Relaxed structures: Hg0.5Mg0.5S0.3125Se0.125Te0.5625/CdSe0.875Te0.125 on Zn0.25Mg0.75Te(001)

Each layer is strained to the substrate's lattice, and an alloy is one quasirandom cell.

Bulk Hg0.5Mg0.5S0.3125Se0.125Te0.5625, strained in its (001) plane (8 Hg, 8 Mg, 5 S, 2 Se and 9 Te atoms), relaxed in r2SCAN+rVV10:
32
Lattice="8.9958 0 0 0 8.9958 0 0 0 11.9029" pbc="T T T"
Hg 4.278 0.086 0.673
Mg 0.258 0.032 0.925
Mg 4.472 4.31 0.942
Mg 0.026 4.42 1.123
Te 6.71 0.057 2.131
S 6.687 4.438 2.095
S 2.316 4.386 2.188
S 2.266 0.06 2.309
Mg 2.393 2.249 3.442
Hg 6.62 6.614 3.475
Hg 2.29 6.66 3.646
Hg 6.628 2.376 3.742
Te 0.104 2.384 5.037
S 4.477 6.701 5
Se 4.366 2.281 5.093
Te 8.949 6.709 5.149
Hg 4.473 8.867 6.425
Hg 4.511 4.604 6.503
Hg 0.031 0.124 6.678
Mg 0.142 4.474 6.82
Te 6.664 0.086 8.195
Te 6.726 4.444 8.199
Se 2.305 4.465 8.164
Te 2.336 0.044 8.264
Mg 2.223 6.585 9.567
Mg 2.442 2.446 9.773
Hg 6.795 6.789 9.812
Mg 6.498 2.277 9.952
Te 0.03 2.289 11.225
S 4.414 2.388 11.257
Te 4.395 6.627 11.267
Te 0.122 6.675 11.375

Bulk CdSe0.875Te0.125, strained in its (001) plane (CdSe0.875Te0.125), relaxed in r2SCAN+rVV10:
{"group": "C2", "cell": {"a": 12.722, "b": 12.722, "c": 11.72, "beta": 90.0}, "sites": [["Cd", "2a", 0, 0.001, 0], ["Cd", "2a", 0, 0.4892, 0], ["Cd", "2b", 0, 0.0008, 0.5], ["Cd", "2b", 0, 0.5002, 0.5], ["Cd", "4c", 0, 0.2492, 0.747], ["Cd", "4c", 0.0054, 0.7551, 0.7425], ["Cd", "4c", 0.2444, 0.9951, 0.74], ["Cd", "4c", 0.2445, 0.2548, 0.0069], ["Cd", "4c", 0.2496, 0.0006, 0.2509], ["Cd", "4c", 0.2497, 0.2495, 0.5023], ["Se", "4c", 0.1231, 0.1254, 0.6222], ["Se", "4c", 0.1231, 0.1248, 0.1278], ["Se", "4c", 0.1247, 0.3731, 0.3784], ["Se", "4c", 0.1247, 0.877, 0.8734], ["Se", "4c", 0.1253, 0.8769, 0.3773], ["Se", "4c", 0.1255, 0.373, 0.8709], ["Se", "4c", 0.1269, 0.6247, 0.6221], ["Te", "4c", 0.1268, 0.6253, 0.1277]]}

A superlattice of the two layers (24 Cd, 12 Hg, 12 Mg, 9 S, 24 Se and 15 Te atoms), relaxed in r2SCAN:
96
Lattice="8.9958 0 0 0 8.9958 0 0 0 35.4952" pbc="T T T"
Hg 4.295 8.986 0.719
Mg 4.481 4.527 0.829
Mg 0.265 8.967 0.774
Mg 0.039 4.513 0.903
S 6.719 4.498 1.967
S 2.299 4.447 2.053
Te 6.764 8.995 2.075
S 2.219 0.015 2.235
Mg 2.388 2.271 3.272
Hg 6.668 6.587 3.488
Hg 6.658 2.398 3.573
Hg 2.273 6.634 3.596
Se 4.373 2.282 4.942
Te 0.12 2.401 4.937
S 4.475 6.694 4.963
Te 8.97 6.707 5.165
Hg 4.498 4.554 6.433
Hg 4.458 8.899 6.358
Hg 0.02 0.172 6.62
Mg 0.154 4.447 6.776
Se 2.303 4.46 8.148
Te 2.33 0.057 8.229
Te 6.654 0.097 8.161
Te 6.722 4.41 8.152
Mg 2.232 6.594 9.546
Hg 6.792 6.766 9.739
Mg 2.435 2.443 9.757
Mg 6.508 2.271 9.944
Te 0.028 2.311 11.245
S 4.415 2.407 11.244
Te 4.404 6.618 11.256
Te 0.114 6.671 11.355
Hg 4.272 0.095 12.537
Mg 0.273 0.031 12.805
Mg 4.462 4.307 12.862
Mg 0.013 4.443 13.055
Te 6.708 0.054 14.02
S 2.312 4.381 14.145
S 6.665 4.426 14.064
S 2.273 0.085 14.2
Mg 2.385 2.24 15.406
Hg 6.516 6.635 15.399
Hg 2.331 6.699 15.571
Hg 6.665 2.332 15.688
S 4.457 6.733 17.03
Te 8.937 6.729 16.995
Te 0.112 2.266 17.054
Se 4.366 2.25 17.068
Cd 4.369 4.565 18.439
Cd 4.47 8.916 18.46
Cd 0.134 4.519 18.713
Cd 8.99 8.984 18.702
Se 6.67 8.968 20.042
Te 6.676 4.515 20.073
Se 2.297 8.961 20.073
Se 2.329 4.523 20.169
Cd 2.297 2.211 21.546
Cd 6.686 2.146 21.597
Cd 2.269 6.776 21.628
Cd 6.708 6.838 21.661
Se 0.006 2.23 22.958
Se 4.478 2.225 23.094
Se 0 6.762 23.057
Se 4.48 6.763 23.133
Cd 0.003 0.04 24.482
Cd 8.99 4.456 24.455
Cd 4.489 0.007 24.586
Cd 4.495 4.483 24.55
Se 2.213 0.027 25.969
Se 6.776 0.026 25.968
Se 2.214 4.469 25.966
Se 6.774 4.468 25.967
Cd 6.839 6.748 27.387
Cd 2.158 6.755 27.376
Cd 2.243 2.239 27.473
Cd 6.752 2.244 27.481
Se 0.005 2.214 28.936
Se 4.492 2.21 28.938
Se 0.007 6.785 28.943
Te 4.493 6.773 28.945
Cd 0.051 4.496 30.329
Cd 0.001 0.011 30.478
Cd 4.444 4.397 30.458
Cd 4.504 0.088 30.581
Se 2.208 4.472 31.893
Se 2.22 0.022 31.991
Se 6.782 0.02 32.016
Te 6.79 4.474 32.002
Cd 2.204 2.293 33.434
Cd 2.223 6.7 33.366
Cd 6.806 2.158 33.619
Cd 6.791 6.835 33.563
Se 4.449 2.339 34.887
Se 4.445 6.669 34.851
Se 0.078 6.722 34.986
Se 0.073 2.259 35.051
